Relaxed point defects in AlIn4As5 (C2)

Each is one defect in a periodic cell, named by the atoms that it adds and removes. Nearby atoms may have rearranged, and its site needn't be the most stable one. Unless it was free, the lattice is the bulk crystal's, which may come from another functional.

One As vacancy (Al6As29In24, charge +3), relaxed in r2SCAN:
59
Lattice="6.7175 -9.0253 0.0072 6.7175 9.0253 0.0072 -0.0324 0 13.476" pbc="T T T"
Al 4.686 -3.016 0.601
Al 4.711 2.982 0.633
Al 11.41 -0.01 0.65
As 9.503 -4.567 1.173
As 2.763 -1.55 1.155
As 9.495 1.473 1.179
In 7.429 -6.021 1.871
In 7.404 0.025 1.884
In 7.392 6.016 1.885
As 5.35 -4.49 2.483
As 12.087 -1.431 2.542
As 5.356 1.571 2.548
In 10.111 -3.023 3.193
In 3.36 -0.012 3.207
In 10.038 3.023 3.241
As 1.298 1.489 3.935
As 8.144 -1.449 3.975
As 8.055 4.553 3.964
In 5.92 -2.69 4.23
In 6.045 3.023 4.634
In 12.749 -0.069 4.689
As 10.76 1.535 5.304
As 4.025 4.602 5.33
As 3.986 -1.448 5.375
In 2.39 2.716 5.904
In 8.707 5.991 6.026
In 8.689 0.05 6.057
As 6.702 1.586 6.744
As 6.695 7.505 6.744
In 4.714 0.049 7.425
In 4.686 5.987 7.466
In 11.021 2.728 7.57
As 9.417 -1.439 8.112
As 2.641 1.533 8.176
As 9.377 4.601 8.155
In 0.652 -0.066 8.796
In 7.359 3.023 8.856
In 7.482 -2.679 9.261
As 5.253 -1.444 9.513
As 12.106 1.502 9.54
As 5.345 4.549 9.522
In 3.363 3.019 10.243
In 3.29 -3.023 10.292
In 10.049 -0.002 10.276
As 1.309 -1.431 10.941
As 8.043 1.571 10.94
As 8.054 -4.486 11.002
In 5.972 -6.015 11.61
In 5.994 0.029 11.604
In 6.004 6.018 11.601
As 3.896 -4.566 12.313
As 10.634 -1.545 12.329
As 3.902 1.473 12.309
Al 1.987 -0.013 12.837
Al 8.714 -3.015 12.886
Al 8.689 2.981 12.857
As 6.682 -7.742 13.476
As 6.682 -1.717 13.479
As 6.683 4.29 13.479

One As vacancy (Al6As29In24, charge -3), relaxed in r2SCAN:
59
Lattice="6.7175 -9.0253 0.0072 6.7175 9.0253 0.0072 -0.0324 0 13.476" pbc="T T T"
Al 4.684 -3.061 0.624
Al 11.412 -0.029 0.634
Al 4.706 2.964 0.643
As 9.523 -4.549 1.224
As 2.778 -1.528 1.202
As 9.456 1.42 1.196
In 7.4 6.015 1.942
In 7.423 -6.067 1.955
In 7.386 -0.113 1.999
As 5.371 -4.473 2.509
As 12.101 -1.377 2.576
As 5.376 1.548 2.562
In 10.112 -2.968 3.32
In 10.123 2.958 3.264
In 3.37 -0.016 3.362
As 8.118 4.546 3.996
As 7.97 -1.632 4.1
As 1.433 1.662 4.137
In 12.774 0.147 4.684
In 6.098 3.001 4.677
In 6.126 -3.628 4.977
As 4.173 -1.603 5.339
As 4.12 4.562 5.345
As 10.766 1.658 5.469
In 8.792 -0.027 6.063
In 8.733 6.098 6.077
In 8.451 -5.384 6.165
As 6.702 1.48 6.747
As 6.699 7.626 6.741
In 4.937 -5.365 7.279
In 4.594 -0.005 7.418
In 4.668 6.094 7.413
As 2.618 1.676 8.014
As 9.236 -1.599 8.155
As 9.282 4.575 8.15
In 7.256 -3.596 8.51
In 0.615 0.154 8.796
In 7.31 3.002 8.815
As 11.977 1.696 9.336
As 5.419 -1.593 9.394
As 5.287 4.541 9.491
In 10.045 0.001 10.112
In 3.295 -2.951 10.171
In 3.271 2.973 10.223
As 1.296 -1.37 10.906
As 8.031 1.555 10.93
As 8.03 -4.455 10.981
In 5.989 -6.052 11.529
In 6.014 -0.097 11.496
In 6.003 6.017 11.544
As 3.882 -4.546 12.265
As 10.627 -1.523 12.277
As 3.94 1.429 12.292
Al 1.989 -0.024 12.85
Al 8.699 2.965 12.849
Al 8.726 -3.059 12.867
As 6.682 -7.74 13.477
As 6.685 -1.75 13.479
As 6.684 4.306 13.48

One As vacancy (Al6As29In24, charge +1), relaxed in r2SCAN:
59
Lattice="6.7175 -9.0253 0.0072 6.7175 9.0253 0.0072 -0.0324 0 13.476" pbc="T T T"
Al 11.397 -0.042 0.636
Al 4.685 2.984 0.624
Al 4.697 -3.022 0.657
As 9.476 -4.564 1.184
As 2.765 -1.547 1.197
As 9.472 1.436 1.206
In 7.408 -6.092 1.917
In 7.373 -0.032 1.938
In 7.398 5.986 1.919
As 5.354 -4.505 2.544
As 12.078 -1.46 2.532
As 5.346 1.568 2.545
In 10.103 -3.034 3.266
In 3.39 -0.025 3.288
In 10.028 2.988 3.279
As 8.107 -1.488 4.041
As 1.363 1.54 4.044
As 7.998 4.525 4.021
In 6.078 -3.056 4.621
In 12.769 -0.017 4.625
In 5.912 3.03 4.675
As 4.057 -1.541 5.381
As 10.793 1.564 5.356
As 3.799 4.497 5.389
In 8.206 -5.795 6.138
In 8.732 0.073 6.078
In 8.72 5.989 6.095
As 6.696 1.576 6.736
As 6.698 7.534 6.732
In 5.065 -5.886 7.249
In 4.62 0.106 7.356
In 4.695 5.968 7.378
As 2.562 1.634 8.047
As 9.422 -1.462 8.106
As 9.588 4.494 8.088
In 0.664 -0.013 8.822
In 7.478 3.02 8.8
In 7.429 -2.734 9.157
As 12.096 1.579 9.418
As 5.228 -1.406 9.472
As 5.404 4.523 9.457
In 3.305 -3.062 10.234
In 10.064 0.044 10.201
In 3.367 2.986 10.159
As 1.328 -1.461 10.928
As 8.057 1.576 10.936
As 8.066 -4.491 10.97
In 5.989 -6.062 11.565
In 6.003 0.013 11.584
In 6.001 5.994 11.56
As 3.924 -4.571 12.335
As 10.638 -1.535 12.271
As 3.902 1.469 12.278
Al 1.997 -0.045 12.836
Al 8.72 -3.019 12.859
Al 8.704 2.968 12.871
As 6.681 -7.773 13.468
As 6.684 -1.726 13.479
As 6.681 4.284 13.475

One As vacancy (Al6As29In24, charge -1), relaxed in r2SCAN:
59
Lattice="6.7175 -9.0253 0.0072 6.7175 9.0253 0.0072 -0.0324 0 13.476" pbc="T T T"
Al 4.723 -3.06 0.643
Al 11.4 -0.031 0.633
Al 4.68 2.987 0.622
As 9.478 -4.557 1.198
As 2.802 -1.561 1.181
As 9.51 1.479 1.227
In 7.418 -6.109 1.921
In 7.416 -0.018 1.927
In 7.415 6.013 1.929
As 5.373 1.563 2.536
As 5.416 -4.469 2.558
As 12.118 -1.389 2.558
In 10.136 -2.962 3.247
In 3.493 -0.129 3.322
In 10.14 2.999 3.341
As 8.147 -1.419 4.04
As 1.448 1.466 3.997
As 8.08 4.539 4.004
In 12.76 0.077 4.698
In 6.037 3.014 4.663
In 6.451 -3.369 4.791
As 4.01 4.559 5.316
As 4.251 -1.686 5.377
As 10.893 1.751 5.564
In 8.362 -5.598 5.807
In 8.837 0.077 6.135
In 8.763 6.039 6.075
As 6.699 1.531 6.742
As 6.697 7.55 6.743
In 4.551 0.088 7.339
In 4.634 6.034 7.408
In 5.038 -5.579 7.676
As 2.499 1.753 7.928
As 9.151 -1.681 8.108
As 9.387 4.568 8.17
In 6.935 -3.349 8.7
In 0.635 0.076 8.786
In 7.367 3.011 8.821
As 5.239 -1.395 9.45
As 11.961 1.484 9.487
As 5.323 4.537 9.477
In 3.262 3.007 10.147
In 3.265 -2.951 10.24
In 9.911 -0.121 10.156
As 7.988 -4.457 10.927
As 1.278 -1.386 10.93
As 8.03 1.571 10.953
In 5.993 -6.097 11.566
In 5.986 -0.011 11.56
In 5.986 6.01 11.557
As 3.926 -4.55 12.288
As 10.603 -1.557 12.3
As 3.891 1.483 12.261
Al 8.685 -3.059 12.844
Al 2.002 -0.028 12.852
Al 8.726 2.99 12.867
As 6.683 -7.778 13.478
As 6.685 -1.719 13.478
As 6.685 4.303 13.481

One As vacancy (Al6As29In24, charge +2, atomic moments summing to 0.4 μB), relaxed in r2SCAN:
59
Lattice="6.7175 -9.0253 0.0072 6.7175 9.0253 0.0072 -0.0324 0 13.476" pbc="T T T"
Al 4.693 -3.013 0.635
Al 11.407 -0.018 0.641
Al 4.702 2.98 0.627
As 9.492 -4.562 1.164
As 2.764 -1.544 1.175
As 9.48 1.453 1.191
In 7.416 -6.037 1.891
In 7.386 -0.01 1.914
In 7.397 6.005 1.902
As 5.359 -4.483 2.522
As 12.088 -1.436 2.536
As 5.358 1.574 2.547
In 10.102 -3.011 3.211
In 3.394 -0.023 3.245
In 10.046 3.015 3.244
As 8.12 -1.47 4.01
As 1.336 1.504 3.966
As 8.041 4.544 3.989
In 6.015 -2.914 4.504
In 12.757 -0.034 4.662
In 6.011 3.016 4.651
As 10.772 1.555 5.316
As 3.986 4.585 5.336
As 4.016 -1.49 5.374
In 8.803 -6.085 6.003
In 8.722 0.06 6.068
In 8.704 6.009 6.053
As 6.698 1.566 6.74
As 6.695 7.538 6.742
In 4.6 -6.078 7.443
In 4.664 0.065 7.391
In 4.694 5.999 7.435
As 9.404 -1.461 8.106
As 2.618 1.568 8.15
As 9.414 4.578 8.142
In 0.645 -0.032 8.818
In 7.391 3.008 8.83
In 7.418 -2.794 9.103
As 5.244 -1.443 9.479
As 12.08 1.53 9.496
As 5.363 4.539 9.494
In 10.027 0.003 10.237
In 3.36 3.01 10.23
In 3.289 -3.025 10.274
As 1.309 -1.435 10.944
As 8.041 1.574 10.939
As 8.047 -4.488 10.974
In 5.977 -6.035 11.593
In 6.007 0 11.579
In 6.002 6.005 11.584
As 3.906 -4.562 12.329
As 10.636 -1.538 12.302
As 3.914 1.46 12.296
Al 1.991 -0.021 12.842
Al 8.713 -3.011 12.856
Al 8.695 2.976 12.863
As 6.683 -7.747 13.476
As 6.684 -1.722 13.478
As 6.682 4.288 13.48

One As vacancy (Al6As29In24, charge -2, atomic moments summing to 0.6 μB), relaxed in r2SCAN:
59
Lattice="6.7175 -9.0253 0.0072 6.7175 9.0253 0.0072 -0.0324 0 13.476" pbc="T T T"
Al 11.404 -0.038 0.634
Al 4.666 2.991 0.636
Al 4.728 -3.065 0.658
As 9.46 -4.554 1.199
As 2.8 -1.567 1.183
As 9.523 1.494 1.213
In 7.386 -6.089 1.938
In 7.42 0.009 1.917
In 7.416 5.999 1.938
As 5.363 1.573 2.545
As 5.421 -4.416 2.617
As 12.101 -1.425 2.555
In 10.107 -2.988 3.279
In 3.465 -0.111 3.319
In 10.148 3.009 3.336
As 8.142 -1.391 4.012
As 1.425 1.466 3.987
As 8.063 4.529 4.023
In 12.761 0.046 4.68
In 5.982 3.035 4.69
In 6.455 -3.276 4.922
As 4.22 -1.637 5.377
As 3.878 4.497 5.359
As 10.881 1.709 5.528
In 8.143 -5.677 5.913
In 8.834 0.08 6.11
In 8.785 6.019 6.101
As 6.696 1.533 6.744
As 6.707 7.529 6.745
In 4.552 0.091 7.373
In 4.623 6.024 7.386
In 5.257 -5.679 7.554
As 2.505 1.725 7.96
As 9.193 -1.626 8.115
As 9.526 4.497 8.131
In 6.951 -3.261 8.539
In 0.637 0.052 8.81
In 7.422 3.032 8.797
As 5.251 -1.383 9.468
As 11.978 1.477 9.499
As 5.341 4.528 9.461
In 3.296 -2.983 10.208
In 9.94 -0.1 10.17
In 3.248 3.024 10.154
As 7.978 -4.398 10.865
As 1.3 -1.424 10.933
As 8.032 1.576 10.947
In 6.023 -6.076 11.544
In 5.985 5.999 11.549
In 5.973 0.009 11.563
As 3.94 -4.549 12.288
As 10.602 -1.566 12.304
As 3.875 1.498 12.273
Al 8.674 -3.065 12.831
Al 1.998 -0.036 12.854
Al 8.734 2.994 12.852
As 6.683 -7.769 13.478
As 6.682 -1.705 13.479
As 6.684 4.295 13.482

One As vacancy (Al6As29In24, charge -4, atomic moments summing to 0.6 μB), relaxed in r2SCAN:
59
Lattice="6.7175 -9.0253 0.0072 6.7175 9.0253 0.0072 -0.0324 0 13.476" pbc="T T T"
Al 4.692 -3.074 0.624
Al 11.414 -0.035 0.637
Al 4.698 2.968 0.657
As 9.512 -4.549 1.232
As 2.782 -1.54 1.19
As 9.476 1.445 1.182
In 7.403 6.01 1.945
In 7.395 -6.05 1.963
In 7.403 -0.083 1.981
As 5.382 -4.421 2.551
As 12.097 -1.394 2.579
As 5.375 1.556 2.564
In 10.101 -2.979 3.341
In 3.341 0.002 3.338
In 10.142 2.976 3.263
As 8.109 4.538 4.003
As 7.977 -1.59 4.068
As 1.416 1.66 4.116
In 12.776 0.136 4.681
In 6.061 3.022 4.693
In 6.149 -3.514 5.065
As 4.144 -1.557 5.324
As 4.026 4.514 5.373
As 10.767 1.644 5.454
In 8.793 -0.019 6.049
In 8.75 6.087 6.087
In 8.308 -5.463 6.235
As 6.699 1.482 6.747
As 6.701 7.607 6.742
In 5.089 -5.448 7.244
In 4.606 -0.019 7.436
In 4.65 6.084 7.396
As 2.635 1.64 8.038
As 9.368 4.524 8.116
As 9.255 -1.563 8.158
In 7.244 -3.516 8.415
In 0.622 0.133 8.806
In 7.342 3.021 8.798
As 5.421 -1.591 9.417
As 11.984 1.659 9.363
As 5.291 4.535 9.484
In 3.299 -2.974 10.148
In 10.062 -0.004 10.14
In 3.26 2.976 10.226
As 8.021 -4.421 10.933
As 1.3 -1.395 10.909
As 8.028 1.556 10.922
In 6.011 -6.051 11.515
In 5.997 -0.083 11.501
In 5.996 6.008 11.543
As 3.893 -4.549 12.253
As 10.62 -1.541 12.296
As 3.924 1.443 12.309
Al 1.985 -0.032 12.85
Al 8.707 2.969 12.83
Al 8.712 -3.078 12.861
As 6.683 -7.74 13.48
As 6.685 -1.743 13.477
As 6.686 4.301 13.481

One Al vacancy (Al5As30In24, charge -3), loosely relaxed in r2SCAN:
59
Lattice="6.7175 -9.0253 0.0072 6.7175 9.0253 0.0072 -0.0324 0 13.476" pbc="T T T"
As 6.732 -1.727 0.014
As 6.706 4.336 0.017
As 6.629 -7.868 0.093
Al 4.7 -3.028 0.644
Al 4.7 3.016 0.647
As 9.599 1.374 1.094
As 9.497 -4.531 1.188
As 2.764 -1.548 1.175
In 7.427 -6.075 1.826
In 7.468 0.072 1.877
In 7.306 6.075 1.976
As 12.04 -1.26 2.307
As 5.372 -4.471 2.534
As 5.359 1.575 2.553
In 10.042 2.948 3.144
In 10.214 -2.921 3.207
In 3.352 0.002 3.242
As 8.086 -1.48 3.96
As 1.331 1.522 3.985
As 8.089 4.541 3.994
In 6.063 -3.018 4.624
In 12.731 -0.1 4.562
In 6.042 3.033 4.66
As 4.033 -1.481 5.338
As 10.759 1.537 5.31
As 4.008 4.563 5.327
In 8.727 -6.024 6.045
In 8.748 0.003 6.029
In 8.722 6.018 6.072
As 6.694 -4.496 6.738
As 6.707 1.528 6.743
As 6.697 7.556 6.746
In 4.671 -6.05 7.42
In 4.674 0.001 7.424
In 4.669 6.016 7.427
As 9.378 -1.454 8.149
As 2.657 1.534 8.144
As 9.389 4.543 8.156
In 7.367 -3.013 8.821
In 7.366 3.001 8.846
In 0.625 -0.005 8.852
As 5.32 -1.489 9.5
As 12.019 1.515 9.528
As 5.34 4.546 9.507
In 3.317 3.019 10.239
In 3.3 -3.023 10.275
In 10.05 -0.095 10.349
As 8.012 -4.457 10.937
As 1.303 -1.44 10.969
As 8.059 1.582 10.957
In 6.031 -0.011 11.583
In 5.877 6.073 11.625
In 6.048 -6.125 11.677
As 3.927 -4.578 12.321
As 3.943 1.472 12.305
As 10.64 -1.435 12.521
Al 8.771 -3.004 12.801
Al 1.961 0.049 12.872
Al 8.685 2.976 12.943

One In vacancy (Al6As30In23, charge -3), relaxed in r2SCAN:
59
Lattice="6.7175 -9.0253 0.0072 6.7175 9.0253 0.0072 -0.0324 0 13.476" pbc="T T T"
As 6.727 -1.714 0.024
As 6.725 4.289 0.012
Al 4.709 -3.048 0.644
Al 11.397 -0.032 0.66
Al 4.705 2.968 0.672
As 9.502 -4.547 1.203
As 2.775 -1.548 1.189
As 9.486 1.469 1.215
In 7.399 -6.019 1.933
In 7.385 6 1.963
In 7.453 -0.104 2.054
As 5.369 -4.428 2.576
As 12.069 -1.43 2.579
As 5.406 1.578 2.579
In 9.973 -2.933 3.304
In 3.394 0.004 3.286
In 10.155 2.935 3.387
As 1.343 1.519 4.005
As 8.078 4.502 4.008
As 8.201 -1.265 4.274
In 6.194 -2.905 4.63
In 12.628 0.113 4.712
In 6.071 2.937 4.816
As 4.053 4.573 5.341
As 4.058 -1.479 5.365
As 10.42 1.317 5.427
In 8.733 -5.956 6.063
In 8.728 6.033 6.064
As 6.674 -4.47 6.748
As 7.012 1.308 6.652
As 6.665 7.54 6.721
In 4.64 -6.089 7.259
In 4.804 0.116 7.377
In 11.241 -2.898 7.466
As 9.254 -1.248 7.873
As 2.675 1.531 8.119
As 9.376 4.508 8.128
In 7.307 2.93 8.69
In 7.471 -2.925 8.778
In 0.621 0.012 8.782
As 5.332 4.54 9.447
As 5.34 -1.478 9.461
As 11.998 1.523 9.457
In 9.982 -0.113 10.112
In 3.328 -3.02 10.185
In 3.317 3.017 10.212
As 8.023 -4.435 10.926
As 1.315 -1.44 10.919
As 8.052 1.578 10.902
In 5.993 -6.048 11.523
In 5.987 5.982 11.549
In 6.031 -0.019 11.551
As 3.905 -4.558 12.295
As 10.622 -1.541 12.298
As 3.921 1.463 12.304
Al 1.992 -0.034 12.841
Al 8.708 -3.049 12.854
Al 8.71 2.946 12.85
As 6.682 -7.74 13.477

One In vacancy (Al6As30In23, charge -2, atomic moments summing to 0.6 μB), relaxed in r2SCAN:
59
Lattice="6.7175 -9.0253 0.0072 6.7175 9.0253 0.0072 -0.0324 0 13.476" pbc="T T T"
As 6.72 -1.722 0.035
As 6.719 4.287 0.01
Al 4.694 -3.047 0.649
Al 11.392 -0.028 0.649
Al 4.697 2.97 0.672
As 9.491 -4.548 1.202
As 2.768 -1.543 1.189
As 9.471 1.463 1.2
In 7.388 -6.022 1.924
In 7.383 6 1.945
In 7.434 -0.102 2.053
As 5.366 -4.43 2.59
As 12.062 -1.442 2.561
As 5.393 1.583 2.585
In 9.967 -2.941 3.299
In 3.376 0.007 3.284
In 10.097 2.952 3.34
As 1.318 1.526 4.007
As 8.059 4.515 4.007
As 8.217 -1.247 4.274
In 6.186 -2.896 4.636
In 12.645 0.042 4.703
In 6.062 2.93 4.823
As 4.047 4.571 5.339
As 4.066 -1.462 5.364
As 10.478 1.361 5.409
In 8.735 -5.97 6.067
In 8.743 6.025 6.064
As 7.053 1.312 6.641
As 6.675 -4.476 6.734
As 6.679 7.523 6.73
In 4.624 -6.08 7.332
In 4.823 0.115 7.378
In 11.243 -2.915 7.472
As 9.274 -1.247 7.863
As 2.698 1.529 8.118
As 9.369 4.52 8.143
In 7.301 2.924 8.696
In 7.464 -2.928 8.773
In 0.638 0.007 8.781
As 5.358 -1.467 9.465
As 12.014 1.507 9.475
As 5.337 4.536 9.451
In 9.981 -0.12 10.116
In 3.336 -3.01 10.195
In 3.321 3.016 10.215
As 8.032 -4.43 10.919
As 1.32 -1.439 10.918
As 8.057 1.572 10.903
In 5.998 -6.036 11.526
In 5.989 5.983 11.548
In 6.03 -0.014 11.566
As 3.909 -4.557 12.298
As 10.624 -1.545 12.298
As 3.921 1.465 12.306
Al 1.991 -0.03 12.838
Al 8.702 2.956 12.84
Al 8.703 -3.045 12.853
As 6.679 -7.739 13.471

One interstitial As atom (Al6As31In24, charge +1), relaxed in r2SCAN:
61
Lattice="6.7175 -9.0253 0.0072 6.7175 9.0253 0.0072 -0.0324 0 13.476" pbc="T T T"
As 6.779 -1.785 0.01
As 6.755 4.256 0.016
Al 4.818 2.801 0.523
Al 4.729 -3.055 0.62
Al 11.485 0.052 0.571
As 9.537 -4.811 0.718
As 2.847 -1.533 1.151
As 9.519 1.439 1.194
In 7.474 -0.094 1.945
In 7.546 5.979 1.874
In 7.445 -5.945 1.987
In 10.515 -3.069 2.336
As 12.321 -1.306 2.451
As 5.387 1.502 2.543
As 5.346 -4.418 2.569
In 3.342 -0.015 3.255
In 10.084 2.995 3.259
As 1.339 1.515 4.009
As 8.064 4.541 4
As 8.835 -3.64 4.131
As 7.845 -1.396 4.267
In 5.975 3.076 4.583
In 12.72 0.011 4.745
In 5.773 -2.985 4.759
As 3.824 -1.429 5.419
As 10.701 1.549 5.369
As 3.913 4.517 5.571
In 8.609 5.989 6.128
In 8.666 -6.172 6.209
In 8.67 0.148 6.216
As 6.637 -4.548 6.71
As 6.57 1.63 6.743
As 6.607 7.527 6.795
In 4.627 -6.022 7.471
In 4.638 0.003 7.462
In 4.566 6.108 7.571
As 9.261 -1.42 8.216
As 9.328 4.526 8.176
As 2.608 1.436 8.26
In 7.275 -3.054 8.738
In 0.574 -0.064 8.889
In 7.301 3.023 8.859
As 5.296 -1.538 9.474
As 12.013 1.507 9.521
As 5.278 4.534 9.54
In 3.276 -3.028 10.248
In 10.004 0.017 10.278
In 3.302 2.974 10.265
As 8.006 -4.453 10.816
As 1.281 -1.476 10.985
As 8.006 1.57 10.956
In 6.013 -6.018 11.549
In 6.056 -0.117 11.534
In 5.989 5.967 11.608
As 3.973 1.331 12.224
As 3.923 -4.571 12.301
As 10.647 -1.538 12.319
Al 8.713 -3.049 12.671
Al 1.994 -0.027 12.841
Al 8.73 2.96 12.853
As 6.744 -7.659 13.481

One interstitial As atom (Al6As31In24, charge -1), loosely relaxed in r2SCAN:
61
Lattice="6.7175 -9.0253 0.0072 6.7175 9.0253 0.0072 -0.0324 0 13.476" pbc="T T T"
As 6.71 -7.735 0.041
As 6.71 -1.735 0.043
Al 4.767 3.008 0.624
Al 4.696 -3.034 0.697
Al 11.429 -0.031 0.693
As 9.52 -4.56 1.17
As 2.818 -1.478 1.224
As 9.524 1.421 1.211
As 7.108 3.912 1.237
In 7.428 -6.022 1.946
In 7.399 -0.013 1.955
In 7.493 6.24 2.17
As 5.373 -4.453 2.593
As 12.062 -1.382 2.636
As 5.317 1.514 2.589
In 10.079 -3.017 3.235
In 10.055 3.015 3.278
In 3.382 -0.032 3.371
As 8.074 -1.494 4.026
As 1.351 1.522 4.022
As 8.131 4.588 4.194
In 6.084 2.995 4.649
In 6.042 -3.012 4.707
In 12.733 0.058 4.74
As 4.021 4.506 5.263
As 4.008 -1.52 5.438
As 10.703 1.566 5.403
In 8.737 -6.007 6.084
In 8.701 0.012 6.094
In 8.743 6.004 6.275
As 6.698 -4.502 6.781
As 6.689 1.539 6.783
As 6.694 7.569 6.783
In 4.637 6.016 7.292
In 4.658 -6.004 7.477
In 4.683 0.006 7.465
As 9.371 -1.51 8.123
As 2.683 1.562 8.16
As 9.371 4.505 8.303
In 0.657 0.055 8.827
In 7.347 -3.013 8.858
In 7.31 2.99 8.914
As 5.256 4.584 9.358
As 5.313 -1.493 9.533
As 12.035 1.52 9.535
In 10.004 -0.033 10.198
In 3.311 -3.013 10.33
In 3.338 3.013 10.282
As 1.321 -1.387 10.93
As 8.017 -4.456 10.969
As 8.072 1.513 10.977
In 5.891 6.224 11.386
In 5.959 -6.023 11.611
In 5.992 -0.014 11.605
As 10.573 -1.485 12.339
As 3.864 1.418 12.346
As 6.286 3.901 12.338
As 3.871 -4.556 12.391
Al 8.693 -3.036 12.868
Al 1.96 -0.03 12.867
Al 8.618 3.019 12.946

One interstitial As atom (Al6As31In24, charge -3), loosely relaxed in r2SCAN:
61
Lattice="6.7175 -9.0253 0.0072 6.7175 9.0253 0.0072 -0.0324 0 13.476" pbc="T T T"
As 6.731 4.298 0.058
Al 4.731 -3.051 0.619
Al 4.669 2.993 0.626
Al 11.5 0.04 0.653
As 9.469 -4.607 1.039
As 2.843 -1.554 1.174
As 9.592 1.566 1.167
In 7.453 -6.059 1.945
In 7.918 -0.388 1.864
In 7.513 5.988 1.957
In 9.816 -2.377 2.438
As 5.46 1.543 2.378
As 5.423 -4.456 2.544
As 12.259 -1.392 2.493
In 3.531 -0.02 3.286
In 10.108 3.044 3.306
As 1.433 1.485 4.016
As 8.046 4.509 4.056
As 6.851 -0.534 4.216
In 6.403 -3.08 4.601
In 6.031 2.865 4.586
In 12.8 0.001 4.665
As 9.185 -2.923 4.863
As 4.019 -1.658 5.333
As 10.732 1.467 5.337
As 4.035 4.352 5.614
In 8.836 -0.298 5.892
In 8.641 6.061 6.126
In 8.666 -6.129 6.21
As 6.585 -4.618 6.785
As 6.795 1.499 6.778
As 6.555 7.502 6.784
In 4.712 -0.032 7.282
In 4.533 -6.08 7.466
In 4.578 5.952 7.599
As 9.316 -1.464 8.243
As 2.655 1.379 8.2
As 9.263 4.511 8.185
In 7.288 -3.042 8.766
In 0.575 -0.064 8.84
In 7.226 2.98 8.866
As 5.289 -1.482 9.43
As 11.988 1.482 9.535
As 5.278 4.53 9.667
In 3.307 -3.018 10.201
In 3.257 2.948 10.229
In 9.98 -0.025 10.317
As 7.998 -4.457 10.861
As 1.304 -1.463 10.963
As 8.001 1.579 10.989
In 5.971 -0.044 11.528
In 5.997 -6.022 11.554
In 5.991 6.028 11.686
As 3.906 -4.548 12.279
As 3.923 1.447 12.285
As 10.62 -1.53 12.38
Al 8.668 -3.071 12.782
Al 2.032 -0.046 12.845
Al 8.703 3.007 12.86
As 6.754 -7.712 13.438
As 6.668 -1.751 13.394

One interstitial As atom (Al6As31In24, charge +2, atomic moments summing to 0.5 μB), relaxed in r2SCAN:
61
Lattice="6.7175 -9.0253 0.0072 6.7175 9.0253 0.0072 -0.0324 0 13.476" pbc="T T T"
Al 4.679 -3.055 0.626
Al 11.406 -0.02 0.622
Al 4.672 2.966 0.607
As 2.757 -1.572 1.149
As 9.465 -4.591 1.152
As 9.474 1.435 1.18
In 7.368 -6.045 1.896
In 7.397 -0.05 1.878
In 7.39 5.997 1.88
As 5.358 -4.456 2.529
As 12.105 -1.418 2.527
As 5.323 1.491 2.469
In 10.052 -2.924 3.093
In 3.336 -0.062 3.232
In 10.095 2.987 3.216
As 1.366 1.517 3.944
As 8.084 4.526 3.948
As 8.022 -1.516 3.984
In 6.079 2.976 4.458
In 12.775 0.016 4.638
In 5.996 -3.056 4.663
As 3.98 -1.522 5.318
As 10.774 1.565 5.323
As 3.966 4.585 5.296
In 8.654 -6.043 6.036
In 8.854 -0.041 5.966
In 8.687 5.974 6.046
As 6.675 -4.504 6.744
As 6.705 1.445 6.72
As 6.73 7.583 6.716
As 5.102 3.377 7.245
In 4.674 -6.037 7.437
In 11.343 -2.751 7.448
In 4.624 -0.105 7.419
As 2.661 1.521 8.124
As 9.406 4.553 8.13
As 9.254 -1.407 8.175
In 7.313 -3.054 8.832
In 0.633 0.008 8.825
In 7.519 2.972 8.918
As 5.301 -1.523 9.502
As 12.028 1.507 9.5
As 5.306 4.553 9.527
In 3.299 -3.04 10.253
In 10.029 0.003 10.265
In 3.262 2.969 10.264
As 8.009 -4.463 10.936
As 1.326 -1.433 10.921
As 8.011 1.516 11.013
In 5.98 -6.046 11.565
In 5.955 -0.058 11.575
In 6.038 6.081 11.672
As 3.897 -4.582 12.304
As 10.599 -1.562 12.312
As 3.891 1.431 12.302
Al 8.684 -3.058 12.835
Al 1.968 -0.034 12.846
Al 8.703 2.974 12.869
As 6.671 -7.751 13.463
As 6.667 -1.76 13.466
As 6.664 4.263 13.472

One interstitial As atom (Al6As31In24, charge -2, atomic moments summing to 0.5 μB), relaxed in r2SCAN:
61
Lattice="6.7175 -9.0253 0.0072 6.7175 9.0253 0.0072 -0.0324 0 13.476" pbc="T T T"
As 6.74 4.291 0.033
Al 4.726 -3.054 0.63
Al 11.52 0.044 0.625
Al 4.683 3.007 0.598
As 9.479 -4.576 1.06
As 2.823 -1.565 1.187
As 9.597 1.536 1.159
In 7.675 -0.173 1.814
In 7.471 5.973 1.948
In 7.466 -6.056 1.951
As 5.437 1.558 2.386
As 5.423 -4.464 2.542
In 9.767 -2.362 2.506
As 12.214 -1.376 2.487
In 3.53 -0.054 3.292
In 10.113 3.032 3.297
As 1.449 1.472 4.006
As 8.057 4.504 4.043
As 6.912 -0.58 4.238
In 6.292 -3.101 4.643
In 6.069 2.85 4.614
In 12.807 -0.005 4.666
As 9.107 -2.889 4.895
As 10.753 1.483 5.339
As 4.008 -1.648 5.364
As 4.044 4.37 5.534
In 8.863 -0.245 5.942
In 8.639 6.034 6.132
In 8.698 -6.12 6.179
As 6.602 -4.633 6.798
As 6.796 1.484 6.797
As 6.571 7.498 6.778
In 4.705 -0.03 7.326
In 4.553 -6.088 7.485
In 4.594 5.926 7.553
As 9.344 -1.481 8.246
As 2.653 1.395 8.189
As 9.279 4.501 8.186
In 7.303 -3.036 8.764
In 0.584 -0.062 8.835
In 7.245 2.981 8.875
As 5.295 -1.496 9.448
As 11.995 1.468 9.544
As 5.284 4.521 9.64
In 3.304 -3.025 10.205
In 3.271 2.941 10.224
In 9.99 -0.04 10.318
As 8.011 -4.465 10.853
As 1.31 -1.461 10.96
As 8.015 1.569 10.984
In 6.006 -6.023 11.545
In 5.984 -0.039 11.526
In 5.998 6.021 11.657
As 3.92 -4.55 12.283
As 3.925 1.441 12.29
As 10.626 -1.542 12.381
Al 8.684 -3.085 12.761
Al 8.719 2.999 12.847
Al 2.031 -0.05 12.85
As 6.765 -7.7 13.439
As 6.684 -1.765 13.39
